Relaxed surfaces of Co4GeP3 (Pm)

Miller indices refer to the conventional cell with roughly a = 5.1 Å, b = 3.3 Å, c = 5.6 Å, beta = 90.1°. A slab's termination, or an adsorbate's site, needn't be the most stable one. Unless it was free, the lattice is the bulk crystal's, which may come from another functional.

A (011) slab (12 Co, 3 Ge and 9 P atoms), relaxed in RPBE with the first 14 atoms held:
24
Lattice="5.1294 0 0 -0.0082 6.5827 0 0 0 21.678" pbc="T T F"
Ge 4.164 3.566 5.674
P 3.497 0.253 5.889
Co 0.004 1.559 6.66
Co 2.524 4.951 6.798
Co 2.547 2.153 6.867
Co 5.046 5.515 6.95
P 0.917 3.542 7.501
P 1.573 0.276 7.579
Ge 4.134 2.015 8.631
P 3.549 5.315 8.636
Co 0.029 0.03 9.396
Co 2.511 3.475 9.486
Co 2.485 0.588 9.722
Co 5.121 3.935 9.755
P 0.978 2.012 10.46
P 1.504 5.311 10.503
Ge 4.164 0.451 11.568
P 3.523 3.755 11.599
Co 2.438 1.883 12.199
Co 0.066 5.048 12.273
Co 0.025 2.439 12.39
Co 2.482 5.63 12.404
P 0.941 0.473 13.256
P 1.61 3.73 13.286

A (011) slab with H added as an adsorbate (12 Co, 3 Ge, 1 H and 9 P atoms), relaxed in RPBE with the first 14 atoms held:
25
Lattice="5.1294 0 0 -0.0082 6.5827 0 0 0 21.678" pbc="T T F"
Ge 4.164 3.566 5.674
P 3.497 0.253 5.889
Co 0.004 1.559 6.66
Co 2.524 4.951 6.798
Co 2.547 2.153 6.867
Co 5.046 5.515 6.95
P 0.917 3.542 7.501
P 1.573 0.276 7.579
Ge 4.134 2.015 8.631
P 3.549 5.315 8.636
Co 0.029 0.03 9.396
Co 2.511 3.475 9.486
Co 2.485 0.588 9.722
Co 5.121 3.935 9.755
P 0.99 2.022 10.458
P 1.509 5.305 10.502
Ge 4.124 0.454 11.56
P 3.515 3.75 11.579
Co 2.439 1.901 12.248
Co 0.064 5.053 12.264
Co 0.024 2.441 12.384
Co 2.491 5.591 12.427
P 0.947 0.454 13.204
P 1.594 3.729 13.31
H 0.619 0.471 14.594

A (011) slab with H added as an adsorbate (12 Co, 3 Ge, 1 H and 9 P atoms), relaxed in RPBE with the first 14 atoms held:
25
Lattice="5.1294 0 0 -0.0082 6.5827 0 0 0 21.678" pbc="T T F"
P 0.935 0.436 5.886
P 1.613 3.704 5.856
Co 0.016 2.411 6.726
Co 2.492 5.602 6.725
Co 2.435 1.855 6.934
Co 0.072 5.023 6.884
Ge 4.159 0.424 7.6
P 3.53 3.727 7.565
P 0.954 1.985 8.638
P 1.545 5.289 8.631
Co 5.121 3.935 9.423
Co 2.485 0.588 9.456
Co 2.511 3.475 9.692
Co 0.029 0.03 9.782
Ge 4.103 2.013 10.485
P 3.582 5.281 10.462
P 1.526 0.271 11.574
P 0.895 3.538 11.628
Co 5.039 5.493 12.243
Co 2.529 2.135 12.267
Co 2.518 4.954 12.307
Co 5.115 1.586 12.493
P 3.494 0.254 13.212
Ge 4.135 3.562 13.447
H 3.189 0.197 14.606

A (011) slab with H added as an adsorbate (12 Co, 3 Ge, 1 H and 9 P atoms), relaxed in RPBE with the first 14 atoms held:
25
Lattice="5.1294 0 0 -0.0082 6.5827 0 0 0 21.678" pbc="T T F"
P 0.935 0.436 5.886
P 1.613 3.704 5.856
Co 0.016 2.411 6.726
Co 2.492 5.602 6.725
Co 2.435 1.855 6.934
Co 0.072 5.023 6.884
Ge 4.159 0.424 7.6
P 3.53 3.727 7.565
P 0.954 1.985 8.638
P 1.545 5.289 8.631
Co 5.121 3.935 9.423
Co 2.485 0.588 9.456
Co 2.511 3.475 9.692
Co 0.029 0.03 9.782
Ge 4.103 2.007 10.488
P 3.579 5.282 10.461
P 1.602 0.25 11.558
P 0.936 3.508 11.713
Co 5.067 5.483 12.166
Co 2.572 2.11 12.333
Co 2.551 4.939 12.339
Co 0.015 1.527 12.451
P 3.533 0.213 13.228
Ge 4.14 3.55 13.46
H 4.641 3.627 14.93
